Relaxed structures: In0.625Ga0.375As/In0.3125Al0.1875Ga0.5As on In0.375Al0.625As(001)

Each layer is strained to the substrate's lattice, and an alloy is one quasirandom cell.

Bulk In0.3125Al0.1875Ga0.5As, strained in its (001) plane (3 Al, 16 As, 8 Ga and 5 In atoms), relaxed in r2SCAN+rVV10:
32
Lattice="8.235 0 0 0 8.235 0 0 0 11.503" pbc="T T T"
In 8.219 0.022 0.739
Ga 4.132 4.103 0.745
Ga 8.222 4.099 0.734
Ga 4.129 0.019 0.755
As 2.061 4.117 2.109
As 6.177 4.106 2.133
As 6.069 0.009 2.239
As 2.159 8.233 2.212
Ga 2.096 2.091 3.537
Ga 6.145 2.092 3.539
Ga 2.095 6.141 3.547
Al 6.147 6.143 3.547
As 8.227 2.058 4.835
As 4.132 2.159 4.95
As 0 6.176 4.859
As 4.122 6.069 4.973
In 8.213 0.016 6.447
Ga 4.129 4.098 6.444
In 8.21 4.101 6.443
In 4.138 0.012 6.45
As 2.158 4.025 7.882
As 2.057 0.1 7.999
As 6.062 4.116 7.971
As 6.176 8.23 8.092
Ga 2.099 2.099 9.395
Al 6.147 2.09 9.393
In 2.093 6.144 9.4
Al 6.139 6.14 9.401
As 0.005 2.168 10.722
As 4.123 2.062 10.834
As 8.137 6.07 10.806
As 4.211 6.179 10.917

A superlattice of the two layers (4 Al, 48 As, 21 Ga and 23 In atoms), relaxed in r2SCAN:
96
Lattice="8.235 0 0 0 8.235 0 0 0 35.3427" pbc="T T T"
In 0.013 4.122 0.695
Ga 4.104 4.12 0.69
In 0.013 8.23 0.696
In 4.104 8.228 0.703
As 6.068 4.118 2.139
As 2.168 4.119 2.184
As 2.056 8.23 2.307
As 6.179 8.231 2.263
In 2.1 2.096 3.837
In 6.137 2.097 3.787
In 2.1 6.135 3.842
In 6.137 6.134 3.79
As 8.21 2.165 5.352
As 8.21 6.067 5.354
As 4.147 2.055 5.467
As 4.147 6.177 5.47
Ga 4.149 4.116 6.825
Ga 8.186 4.116 6.813
Ga 4.162 8.234 6.842
In 8.187 8.234 6.821
As 2.049 4.116 8.103
As 2.159 8.234 8.211
As 6.166 4.116 8.279
As 6.071 8.234 8.389
In 2.09 2.095 9.729
Ga 6.135 2.092 9.73
In 2.09 6.137 9.729
Ga 6.135 6.139 9.73
As 8.133 2.057 11.139
As 8.132 6.176 11.14
As 4.213 2.16 11.256
As 4.213 6.073 11.256
In 4.157 -0.001 12.74
In 8.19 -0.001 12.732
Ga 4.169 4.116 12.726
In 8.201 4.116 12.729
As 2.173 4.116 14.15
As 6.074 4.117 14.245
As 2.054 8.234 14.275
As 6.177 8.234 14.37
In 2.102 2.098 15.817
In 2.102 6.134 15.816
In 6.139 2.098 15.886
In 6.139 6.135 15.885
As 0.023 2.169 17.391
As 0.024 6.067 17.387
As 4.098 2.057 17.509
As 4.098 6.176 17.503
Ga 0.012 4.12 18.854
Ga 4.109 4.12 18.868
In 0.011 8.233 18.855
Ga 4.107 8.233 18.879
As 6.179 4.133 20.224
As 2.061 4.121 20.256
As 6.075 8.225 20.33
As 2.16 8.23 20.358
Ga 6.147 2.095 21.617
Ga 2.095 2.091 21.667
Ga 2.097 6.142 21.684
Al 6.15 6.147 21.665
As 8.215 2.061 22.942
As 8.232 6.178 22.981
As 4.146 2.16 23.054
As 4.131 6.072 23.093
In 4.145 0.017 24.56
In 8.207 0.022 24.557
Ga 4.136 4.097 24.552
In 8.205 4.099 24.556
As 2.16 4.025 25.985
As 2.058 0.105 26.101
As 6.063 4.117 26.083
As 6.177 8.232 26.204
Ga 2.101 2.101 27.5
Al 6.149 2.091 27.497
In 2.095 6.147 27.501
Al 6.141 6.142 27.507
As 0.004 2.169 28.82
As 4.127 2.063 28.931
As 8.138 6.072 28.908
As 4.215 6.18 29.019
In 8.218 0.026 30.34
Ga 4.137 4.1 30.344
Ga 8.22 4.097 30.334
Ga 4.136 0.024 30.356
As 2.063 4.114 31.695
As 6.178 4.099 31.74
As 2.161 0.003 31.798
As 6.073 0.019 31.846
Ga 2.096 2.092 33.124
Ga 2.098 6.143 33.118
Al 6.151 6.146 33.137
Ga 6.146 2.093 33.169
As 0.011 6.176 34.43
As 0.017 2.059 34.451
As 4.117 6.072 34.543
As 4.105 2.157 34.564
